Relaxed structures from a DFT study of cyclo[CH(O)CH2CH2CHCHCH] adsorbed on Ru(0001)

They can include metastable forms and reference structures, such as a clean host or a free molecule. Learned potentials proposed many of the starting structures, and made any amorphous part.

A slab (C6H8ORu64), relaxed in rev-vdW-DF2 with the first 32 atoms held:
79
Lattice="10.8425 0 0 -5.4212 9.3898 0 0 0 25" pbc="T T F"
Ru 0 1.565 6
Ru 2.711 1.565 6
Ru 5.421 1.565 6
Ru 8.132 1.565 6
Ru -1.355 3.912 6
Ru 1.355 3.912 6
Ru 4.066 3.912 6
Ru 6.777 3.912 6
Ru -2.711 6.26 6
Ru 0 6.26 6
Ru 2.711 6.26 6
Ru 5.421 6.26 6
Ru -4.066 8.607 6
Ru -1.355 8.607 6
Ru 1.355 8.607 6
Ru 4.066 8.607 6
Ru 1.355 0.783 8.138
Ru 4.066 0.783 8.138
Ru 6.777 0.783 8.138
Ru 9.487 0.783 8.138
Ru 0 3.13 8.138
Ru 2.711 3.13 8.138
Ru 5.421 3.13 8.138
Ru 8.132 3.13 8.138
Ru -1.355 5.477 8.138
Ru 1.355 5.477 8.138
Ru 4.066 5.477 8.138
Ru 6.777 5.477 8.138
Ru -2.711 7.825 8.138
Ru 0 7.825 8.138
Ru 2.711 7.825 8.138
Ru 5.421 7.825 8.138
Ru 2.707 6.257 10.246
Ru 5.425 6.252 10.245
Ru 0.006 1.561 10.275
Ru 2.717 1.563 10.27
Ru 5.432 1.562 10.276
Ru 8.144 1.564 10.273
Ru -1.351 3.911 10.268
Ru 1.362 3.909 10.269
Ru 4.081 3.909 10.262
Ru 6.79 3.912 10.274
Ru -2.704 6.247 10.271
Ru 0.005 6.257 10.274
Ru -4.057 8.616 10.258
Ru -1.345 8.603 10.287
Ru 1.371 8.607 10.268
Ru 4.067 8.609 10.271
Ru 1.371 0.811 12.326
Ru 4.082 0.796 12.329
Ru 6.772 0.801 12.328
Ru 9.504 0.805 12.33
Ru 0.004 3.134 12.337
Ru 2.706 3.095 12.319
Ru 5.435 3.103 12.327
Ru 8.137 3.136 12.335
Ru 4.056 5.446 12.344
Ru -1.331 5.47 12.334
Ru 1.326 5.461 12.337
Ru -2.675 7.841 12.319
Ru -0.006 7.835 12.325
Ru 5.473 7.802 12.318
Ru 6.768 5.515 12.372
Ru 2.708 7.837 12.392
O 6.255 6.812 14.007
C 2.902 6.378 14.38
C 4.131 5.616 14.489
H 1.956 5.803 14.489
C 2.821 7.799 14.584
H 4.571 9.128 14.562
H 3.996 4.6 14.88
H 1.83 8.147 14.899
C 5.359 6.334 15.042
C 3.995 8.495 15.272
H 5.954 5.61 15.627
C 4.957 7.506 15.943
H 3.6 9.199 16.023
H 5.864 8.028 16.284
H 4.471 7.073 16.836

A slab (C6H8ORu64), relaxed in rev-vdW-DF2 with the first 32 atoms held:
79
Lattice="10.8425 0 0 -5.4212 9.3898 0 0 0 25" pbc="T T F"
Ru 0 1.565 6
Ru 2.711 1.565 6
Ru 5.421 1.565 6
Ru 8.132 1.565 6
Ru -1.355 3.912 6
Ru 1.355 3.912 6
Ru 4.066 3.912 6
Ru 6.777 3.912 6
Ru -2.711 6.26 6
Ru 0 6.26 6
Ru 2.711 6.26 6
Ru 5.421 6.26 6
Ru -4.066 8.607 6
Ru -1.355 8.607 6
Ru 1.355 8.607 6
Ru 4.066 8.607 6
Ru 1.355 0.783 8.138
Ru 4.066 0.783 8.138
Ru 6.777 0.783 8.138
Ru 9.487 0.783 8.138
Ru 0 3.13 8.138
Ru 2.711 3.13 8.138
Ru 5.421 3.13 8.138
Ru 8.132 3.13 8.138
Ru -1.355 5.477 8.138
Ru 1.355 5.477 8.138
Ru 4.066 5.477 8.138
Ru 6.777 5.477 8.138
Ru -2.711 7.825 8.138
Ru 0 7.825 8.138
Ru 2.711 7.825 8.138
Ru 5.421 7.825 8.138
Ru -1.349 3.894 10.247
Ru -1.346 8.602 10.25
Ru 0.013 1.561 10.274
Ru 2.718 1.559 10.272
Ru 5.429 1.56 10.278
Ru 8.134 1.552 10.279
Ru 1.358 3.911 10.265
Ru 4.075 3.911 10.261
Ru 6.782 3.909 10.261
Ru -2.714 6.253 10.259
Ru 0.013 6.257 10.273
Ru 2.717 6.255 10.283
Ru 5.432 6.252 10.272
Ru -4.07 8.603 10.261
Ru 1.364 8.601 10.275
Ru 4.075 8.603 10.286
Ru 1.344 0.797 12.326
Ru 4.079 0.819 12.322
Ru 6.79 0.79 12.332
Ru 9.498 0.786 12.335
Ru 0.024 3.094 12.322
Ru 2.708 3.146 12.331
Ru 5.403 3.118 12.323
Ru 8.129 3.083 12.335
Ru -1.328 5.457 12.325
Ru 1.391 5.468 12.331
Ru 4.051 5.47 12.332
Ru -2.653 7.848 12.331
Ru 2.713 7.819 12.333
Ru 5.408 7.836 12.33
Ru 6.762 5.482 12.39
Ru -0.041 7.825 12.377
O -1.405 7.944 14.032
C -2.725 4.833 14.349
H 8.129 3.719 14.436
C -1.444 5.497 14.472
C 6.856 5.48 14.581
H -4.221 7.663 14.581
H 6.051 4.8 14.882
H -0.638 4.855 14.851
C -1.435 6.912 15.047
C 6.859 6.835 15.284
H -0.505 7.048 15.627
H 6.048 6.853 16.029
C -2.642 7.139 15.963
H -2.627 8.175 16.335
H -2.516 6.473 16.835

A slab (C6H8ORu64), relaxed in rev-vdW-DF2 with the first 32 atoms held:
79
Lattice="10.8425 0 0 -5.4212 9.3898 0 0 0 25" pbc="T T F"
Ru 0 1.565 6
Ru 2.711 1.565 6
Ru 5.421 1.565 6
Ru 8.132 1.565 6
Ru -1.355 3.912 6
Ru 1.355 3.912 6
Ru 4.066 3.912 6
Ru 6.777 3.912 6
Ru -2.711 6.26 6
Ru 0 6.26 6
Ru 2.711 6.26 6
Ru 5.421 6.26 6
Ru -4.066 8.607 6
Ru -1.355 8.607 6
Ru 1.355 8.607 6
Ru 4.066 8.607 6
Ru 1.355 0.783 8.138
Ru 4.066 0.783 8.138
Ru 6.777 0.783 8.138
Ru 9.487 0.783 8.138
Ru 0 3.13 8.138
Ru 2.711 3.13 8.138
Ru 5.421 3.13 8.138
Ru 8.132 3.13 8.138
Ru -1.355 5.477 8.138
Ru 1.355 5.477 8.138
Ru 4.066 5.477 8.138
Ru 6.777 5.477 8.138
Ru -2.711 7.825 8.138
Ru 0 7.825 8.138
Ru 2.711 7.825 8.138
Ru 5.421 7.825 8.138
Ru 6.78 3.901 10.243
Ru 2.702 6.262 10.245
Ru 0.008 1.557 10.262
Ru 2.717 1.563 10.283
Ru 5.423 1.56 10.278
Ru 8.137 1.563 10.284
Ru -1.353 3.909 10.272
Ru 1.364 3.909 10.266
Ru 4.068 3.903 10.276
Ru 0.006 6.249 10.272
Ru -2.697 6.271 10.26
Ru 5.429 6.268 10.258
Ru -4.063 8.603 10.273
Ru -1.347 8.605 10.28
Ru 1.355 8.613 10.276
Ru 4.077 8.596 10.268
Ru 1.368 0.8 12.333
Ru 4.068 0.78 12.337
Ru 6.785 0.765 12.33
Ru 9.485 0.802 12.325
Ru 0.011 3.124 12.331
Ru 2.689 3.107 12.334
Ru 8.156 3.113 12.324
Ru 6.779 5.418 12.315
Ru -1.331 5.488 12.324
Ru 1.315 5.461 12.322
Ru 4.059 5.472 12.332
Ru -2.691 7.83 12.326
Ru -0.005 7.818 12.332
Ru 2.67 7.834 12.344
Ru 5.433 3.17 12.378
Ru 5.444 7.854 12.408
O 6.245 4.282 14.013
C 4.076 7.053 14.265
H 3.014 7.448 14.324
C 4.225 5.627 14.483
C 5.114 8.004 14.575
H 4.738 9.024 14.741
H -3.438 6.114 14.751
H 3.336 5.123 14.881
C 5.55 5.078 15.018
C 6.587 6.128 15.497
C 6.105 7.569 15.635
H -3.866 8.244 15.652
H 5.318 4.372 15.835
H 7.038 5.789 16.442
H 5.592 7.704 16.609

A slab (C6H8ORu64), relaxed in rev-vdW-DF2 with the first 32 atoms held:
79
Lattice="10.8425 0 0 -5.4212 9.3898 0 0 0 25" pbc="T T F"
Ru 0 1.565 6
Ru 2.711 1.565 6
Ru 5.421 1.565 6
Ru 8.132 1.565 6
Ru -1.355 3.912 6
Ru 1.355 3.912 6
Ru 4.066 3.912 6
Ru 6.777 3.912 6
Ru -2.711 6.26 6
Ru 0 6.26 6
Ru 2.711 6.26 6
Ru 5.421 6.26 6
Ru -4.066 8.607 6
Ru -1.355 8.607 6
Ru 1.355 8.607 6
Ru 4.066 8.607 6
Ru 1.355 0.783 8.138
Ru 4.066 0.783 8.138
Ru 6.777 0.783 8.138
Ru 9.487 0.783 8.138
Ru 0 3.13 8.138
Ru 2.711 3.13 8.138
Ru 5.421 3.13 8.138
Ru 8.132 3.13 8.138
Ru -1.355 5.477 8.138
Ru 1.355 5.477 8.138
Ru 4.066 5.477 8.138
Ru 6.777 5.477 8.138
Ru -2.711 7.825 8.138
Ru 0 7.825 8.138
Ru 2.711 7.825 8.138
Ru 5.421 7.825 8.138
Ru -2.707 6.251 10.245
Ru 5.42 6.261 10.246
Ru 0.012 1.565 10.27
Ru 2.716 1.563 10.273
Ru 5.43 1.563 10.27
Ru 8.14 1.562 10.276
Ru -1.344 3.91 10.274
Ru 1.359 3.913 10.268
Ru 4.071 3.905 10.266
Ru 6.789 3.909 10.261
Ru 0.006 6.244 10.274
Ru 2.716 6.254 10.277
Ru -4.063 8.614 10.265
Ru -1.344 8.616 10.255
Ru 1.364 8.601 10.29
Ru 4.087 8.605 10.271
Ru 1.365 0.807 12.325
Ru 4.078 0.813 12.325
Ru 6.791 0.793 12.329
Ru 9.485 0.806 12.329
Ru 0.005 3.134 12.335
Ru 2.711 3.126 12.336
Ru 5.42 3.092 12.318
Ru 8.14 3.105 12.327
Ru 1.378 5.469 12.334
Ru 4.039 5.451 12.343
Ru 6.767 5.464 12.349
Ru -2.652 7.81 12.31
Ru 0.027 7.838 12.322
Ru 2.703 7.84 12.325
Ru -1.375 5.501 12.377
Ru 5.407 7.85 12.399
O -1.861 6.793 13.994
C 5.5 6.265 14.296
H 4.641 5.539 14.37
C 6.82 5.706 14.5
C 5.189 7.65 14.569
H -2.868 8.718 14.729
H 4.119 7.826 14.751
H 6.838 4.685 14.898
C -2.889 6.596 15.013
C -3.288 8.021 15.479
H 0.484 0.017 15.611
C -4.78 8.316 15.613
H -2.381 6.056 15.83
H -2.773 8.253 16.424
H 5.697 7.954 16.596

A slab (C6H8ORu64), relaxed in rev-vdW-DF2 with the first 32 atoms held:
79
Lattice="10.8425 0 0 -5.4212 9.3898 0 0 0 25" pbc="T T F"
Ru 0 1.565 6
Ru 2.711 1.565 6
Ru 5.421 1.565 6
Ru 8.132 1.565 6
Ru -1.355 3.912 6
Ru 1.355 3.912 6
Ru 4.066 3.912 6
Ru 6.777 3.912 6
Ru -2.711 6.26 6
Ru 0 6.26 6
Ru 2.711 6.26 6
Ru 5.421 6.26 6
Ru -4.066 8.607 6
Ru -1.355 8.607 6
Ru 1.355 8.607 6
Ru 4.066 8.607 6
Ru 1.355 0.783 8.138
Ru 4.066 0.783 8.138
Ru 6.777 0.783 8.138
Ru 9.487 0.783 8.138
Ru 0 3.13 8.138
Ru 2.711 3.13 8.138
Ru 5.421 3.13 8.138
Ru 8.132 3.13 8.138
Ru -1.355 5.477 8.138
Ru 1.355 5.477 8.138
Ru 4.066 5.477 8.138
Ru 6.777 5.477 8.138
Ru -2.711 7.825 8.138
Ru 0 7.825 8.138
Ru 2.711 7.825 8.138
Ru 5.421 7.825 8.138
Ru 5.421 6.264 10.249
Ru 0.007 1.562 10.274
Ru 2.718 1.554 10.263
Ru 5.427 1.561 10.278
Ru 8.14 1.562 10.269
Ru -1.358 3.89 10.274
Ru 1.357 3.905 10.268
Ru 4.075 3.904 10.267
Ru 6.791 3.899 10.275
Ru 2.714 6.248 10.271
Ru -2.711 6.271 10.257
Ru 0.021 6.266 10.259
Ru -4.061 8.601 10.258
Ru -1.357 8.601 10.272
Ru 1.361 8.603 10.282
Ru 4.068 8.608 10.283
Ru 1.358 0.802 12.329
Ru 4.07 0.791 12.332
Ru 6.776 0.76 12.327
Ru 9.501 0.768 12.328
Ru 0.034 3.104 12.323
Ru 2.707 3.119 12.333
Ru 5.395 3.109 12.326
Ru -1.314 5.481 12.303
Ru 1.382 5.479 12.322
Ru 4.029 5.472 12.313
Ru 6.76 5.467 12.333
Ru 0.026 7.838 12.327
Ru 2.71 7.809 12.332
Ru 5.39 7.84 12.339
Ru 8.133 3.157 12.411
Ru -2.681 7.811 12.404
H -1.02 5.173 14.154
O 8.051 3.339 14.386
C 6.812 6.832 14.355
H 5.85 7.394 14.442
C 6.728 5.396 14.472
C -2.816 7.58 14.579
H 5.744 5.01 14.773
H -2.985 8.614 14.904
C 7.886 4.585 15.043
C -1.635 5.374 15.093
H -0.76 7.341 15.243
C -1.746 6.864 15.385
H -0.959 4.888 15.818
H 7.624 4.33 16.094
H -1.996 6.993 16.458
